Relaxed structures from a DFT study of Co on Hf's site in HfO2 (P21/c)

They can include metastable forms, forms that only their symmetry keeps from distorting, and reference structures, such as a clean host or a free molecule. Many lattices were held, and may come from another functional. Learned potentials proposed many of the starting structures, and made any amorphous part.

A supercell with the defect (1 Co, 47 Hf and 96 O atoms, charge +1, net moment 4 μB), relaxed in HSE06:
144
Lattice="-4.2489 10.3633 -5.2169 4.2489 10.3633 5.2169 11.0918 -5.1816 -5.2374" pbc="T T T"
Co 7.779 5.182 -8.639
O 6.319 6.374 -8.062
O 6.623 3.783 -7.66
O 6.632 8.971 -7.746
O 8.486 0.886 -7.052
O 8.481 6.023 -7.06
O 3.401 6.086 -7.059
O 8.494 11.231 -7.053
Hf 5.086 10.139 -6.774
Hf 5.079 4.938 -6.748
Hf 7.305 2.349 -6.287
Hf 2.208 7.563 -6.317
Hf 7.294 7.562 -6.333
O 8.983 -1.664 -6.02
O 3.895 3.473 -5.998
O 9.027 3.47 -6.037
O 9.016 8.631 -6.038
O -1.212 8.667 -5.984
O 3.902 8.66 -6.017
O 10.755 -3.73 -5.551
O 10.852 1.264 -5.358
O 5.741 6.449 -5.394
O 10.848 6.433 -5.354
O 5.754 11.623 -5.354
O 5.74 1.248 -5.331
O 0.607 6.467 -5.33
O 0.605 11.632 -5.323
O 10.87 11.654 -5.348
O 6.206 3.922 -5.084
O 1.105 9.116 -5.108
O 6.226 9.098 -5.129
O 8.065 6.86 -4.479
O 8.062 1.71 -4.418
O 2.943 6.882 -4.441
O -2.22 11.985 -4.396
O 2.929 12.082 -4.426
O 8.069 12.076 -4.439
Hf 9.801 -2.422 -4.205
Hf -0.442 7.943 -4.171
Hf 4.649 2.795 -4.128
Hf 9.77 2.801 -4.143
Hf 4.652 7.989 -4.149
Hf 9.755 7.987 -4.149
Hf -0.391 13.207 -4.125
Hf 4.656 13.175 -4.15
Hf 9.781 13.203 -4.121
Hf 6.89 0.194 -3.698
Hf 11.984 0.212 -3.718
Hf 1.769 5.394 -3.698
Hf 6.877 5.39 -3.705
Hf 11.999 5.398 -3.694
Hf 1.764 10.585 -3.702
Hf 6.876 10.59 -3.715
Hf 11.973 10.584 -3.704
Hf 6.876 15.765 -3.705
O 8.596 -0.891 -3.423
O 3.456 4.279 -3.384
O 8.589 4.298 -3.416
O -1.778 9.534 -3.401
O 3.452 9.47 -3.408
O 8.571 9.467 -3.417
O 8.561 14.644 -3.387
O 3.473 14.681 -3.411
O 5.309 6.507 -2.752
O 5.312 1.325 -2.72
O 10.439 1.319 -2.744
O 0.204 6.511 -2.733
O 10.413 6.516 -2.743
O 0.178 11.696 -2.725
O 5.302 11.694 -2.749
O 10.415 11.679 -2.732
O 5.314 16.878 -2.723
O 5.785 -1.336 -2.503
O 5.777 3.843 -2.485
O 10.905 3.84 -2.51
O 0.653 3.851 -2.522
O 0.579 9.027 -2.526
O 5.771 9.027 -2.505
O 10.893 9.031 -2.515
O 0.673 14.218 -2.502
O 5.779 14.211 -2.506
O 2.501 0.888 -1.774
O 7.624 0.869 -1.818
O 2.504 6.056 -1.82
O 7.624 6.067 -1.832
O 12.715 6.063 -1.836
O 2.483 11.226 -1.815
O 7.618 11.247 -1.835
O 2.501 16.453 -1.809
Hf 4.221 -0.209 -1.531
Hf -0.91 4.972 -1.529
Hf 4.209 4.955 -1.522
Hf 9.338 4.967 -1.541
Hf -0.856 10.143 -1.476
Hf 4.213 10.143 -1.534
Hf 9.326 10.147 -1.54
Hf -0.895 15.331 -1.518
Hf 4.218 15.334 -1.545
Hf 1.279 2.395 -1.159
Hf 6.453 2.37 -1.098
Hf 11.584 2.379 -1.087
Hf 1.327 7.544 -1.085
Hf 6.438 7.554 -1.098
Hf 11.548 7.565 -1.096
Hf 1.328 12.739 -1.084
Hf 6.439 12.734 -1.1
Hf 1.331 17.939 -1.07
O 8.155 3.469 -0.807
O 13.317 3.476 -0.797
O 3.023 8.652 -0.794
O 8.138 8.661 -0.797
O 3.031 13.836 -0.82
O 3.029 3.466 -0.749
O 4.875 11.626 -0.153
O 4.878 6.439 -0.125
O 9.987 6.442 -0.124
O 0.266 3.944 0.104
O 5.361 3.932 0.122
O 10.473 3.927 0.099
O 0.249 9.106 0.113
O 5.335 9.107 0.126
O 10.456 9.102 0.101
O 0.221 14.299 0.11
O 5.343 14.308 0.092
O 0.222 19.641 0.26
O 2.077 6.874 0.787
O 7.188 6.904 0.786
O 12.317 6.878 0.769
O 2.063 12.089 0.788
O 7.181 12.066 0.79
O 2.064 17.294 0.822
Hf 3.772 8 1.097
Hf 8.899 7.993 1.073
Hf 3.779 13.18 1.053
Hf 6.016 5.426 1.521
Hf 6.009 10.572 1.513
O 2.572 4.224 1.835
O 2.615 9.497 1.824
O 7.714 9.48 1.83
O 2.602 14.679 1.799
O 4.47 11.699 2.422
O 4.433 6.513 2.489
O 4.913 9.04 2.774
Hf 3.366 10.207 3.733
